Relaxed structures from a DFT study of an ordered monolayer of the phosphonic acid C18H39O3P (R-PO(OH)2 → RPO3* + H2, R = octadecyl) on bare Cu(100)

They can include metastable forms, forms that only their symmetry keeps from distorting, and reference structures, such as a clean host or a free molecule. Many lattices were held, and may come from another functional. Learned potentials proposed many of the starting structures, and made any amorphous part.

A slab (18 C, 16 Cu, 37 H, 3 O and 1 P atoms), relaxed in rev-vdW-DF2 with the first 8 atoms held:
75
Lattice="5.035 0 0 0 5.035 0 0 0 48" pbc="T T F"
Cu 1.259 1.259 1
Cu 3.776 1.259 1
Cu 1.259 3.776 1
Cu 3.776 3.776 1
Cu 0 0 2.78
Cu 2.518 0 2.78
Cu 0 2.518 2.78
Cu 2.518 2.518 2.78
Cu 1.254 1.263 4.628
Cu 3.773 1.274 4.622
Cu 1.254 3.777 4.637
Cu 3.78 3.756 4.622
Cu 2.431 0.012 6.401
Cu 5.03 5.009 6.434
Cu 0.078 2.532 6.474
Cu 2.533 2.567 6.472
O 3.669 5.029 7.904
O 0.171 1.943 8.339
O 2.692 2.325 8.394
P 3.833 1.361 8.714
H 2.1 4.565 9.996
C 3.791 0.824 10.429
H 4.606 0.085 10.518
C 2.447 0.189 10.814
H 1.69 0.986 10.928
H 4.044 1.679 11.08
H 0.797 3.221 11.698
H 3.303 3.591 11.928
C 2.563 4.396 12.095
C 1.244 3.776 12.547
H 0.526 4.579 12.805
H 2.976 5.019 12.913
H 4.608 1.73 13.434
H 2.087 2.006 13.459
C 1.408 2.834 13.74
C 0.093 2.257 14.259
H 4.455 3.083 14.56
H 1.918 3.372 14.564
H 0.936 0.458 15.118
H 3.457 0.219 15.163
C 0.28 1.294 15.431
C 4.004 0.732 15.978
H 0.824 1.811 16.246
H 3.351 1.566 16.3
H 4.85 3.958 16.815
H 2.338 3.727 16.881
C 4.202 4.794 17.141
C 2.893 4.235 17.695
H 2.244 0.035 18.023
H 4.756 0.268 17.955
H 3.739 2.423 18.525
H 1.227 2.191 18.595
C 3.091 3.259 18.855
C 1.782 2.699 19.409
H 1.134 3.535 19.735
H 3.647 3.765 19.669
H 2.626 0.888 20.244
H 0.116 0.657 20.321
C 1.98 1.726 20.571
C 0.672 1.17 21.131
H 2.539 2.233 21.382
H 0.024 2.008 21.452
H 1.517 4.399 21.973
H 4.04 4.172 22.061
C 0.873 0.203 22.298
C 4.602 4.686 22.866
H 1.432 0.716 23.105
H 3.959 0.491 23.191
H 0.405 2.879 23.707
H 2.908 2.663 23.821
C 4.803 3.721 24.035
C 3.489 3.186 24.599
H 0.334 4.235 24.835
H 2.859 4.006 24.98
H 3.656 2.477 25.425

A slab (18 C, 16 Cu, 37 H, 3 O and 1 P atoms), relaxed in rev-vdW-DF2 with the first 8 atoms held:
75
Lattice="2.5175 5.035 0 -5.035 0 0 0 0 48" pbc="T T F"
Cu -3.776 1.259 1
Cu -1.259 1.259 1
Cu -1.259 3.776 1
Cu 1.259 3.776 1
Cu -2.518 0 2.78
Cu 0 0 2.78
Cu -2.518 2.518 2.78
Cu 0 2.518 2.78
Cu -3.78 1.246 4.639
Cu -1.246 1.256 4.635
Cu -1.267 3.785 4.632
Cu 1.258 3.785 4.627
Cu -2.484 2.47 6.381
Cu -2.534 0.013 6.477
Cu 0.015 0.066 6.481
Cu -0.007 2.516 6.461
O 0.05 3.782 8.03
O -2.834 2.438 8.254
O 2.245 5.026 8.41
P 1.476 3.726 8.726
H -1.831 2.595 10.474
C 1.237 3.503 10.497
H 0.514 2.672 10.571
H 0.759 4.399 10.926
C -2.478 3.124 11.197
H -1.934 4.04 11.494
H -3.281 1.328 12.073
H -0.756 1.271 12.221
C -2.693 2.207 12.403
C -1.381 1.722 13.018
H -3.307 2.714 13.172
H -0.804 2.589 13.397
H 0.38 4.868 13.748
H -2.14 4.818 13.952
C -1.572 0.703 14.14
C -0.258 0.217 14.749
H -2.208 1.14 14.935
H 0.306 1.086 15.143
H 1.513 3.351 15.467
H -1.007 3.317 15.688
C 2.07 4.223 15.864
C -1.652 3.743 16.481
H 1.427 4.654 16.656
H -1.097 4.615 16.882
H -2.395 1.838 17.189
H 0.119 1.811 17.421
C -1.842 2.711 17.591
C -0.53 2.234 18.212
H -2.49 3.136 18.382
H 0.02 3.107 18.617
H -1.269 0.325 18.913
H -3.792 0.303 19.159
C -0.721 1.198 19.32
C -4.446 0.724 19.946
H -1.374 1.62 20.108
H -3.9 1.596 20.356
H -2.672 3.848 20.639
H -0.163 3.822 20.908
C -2.128 4.721 21.051
C -0.823 4.246 21.689
H -0.27 0.107 21.834
H -2.796 0.084 22.101
H -1.575 2.339 22.379
H 0.934 2.315 22.664
C -1.032 3.211 22.795
C 0.266 2.733 23.442
H -1.696 3.634 23.573
H 0.806 3.602 23.867
H -0.491 0.824 24.111
H -3.006 0.781 24.426
C 0.05 1.69 24.538
C -3.683 1.214 25.18
H -0.616 2.11 25.314
H -3.149 2.053 25.657
H -3.862 0.448 25.951
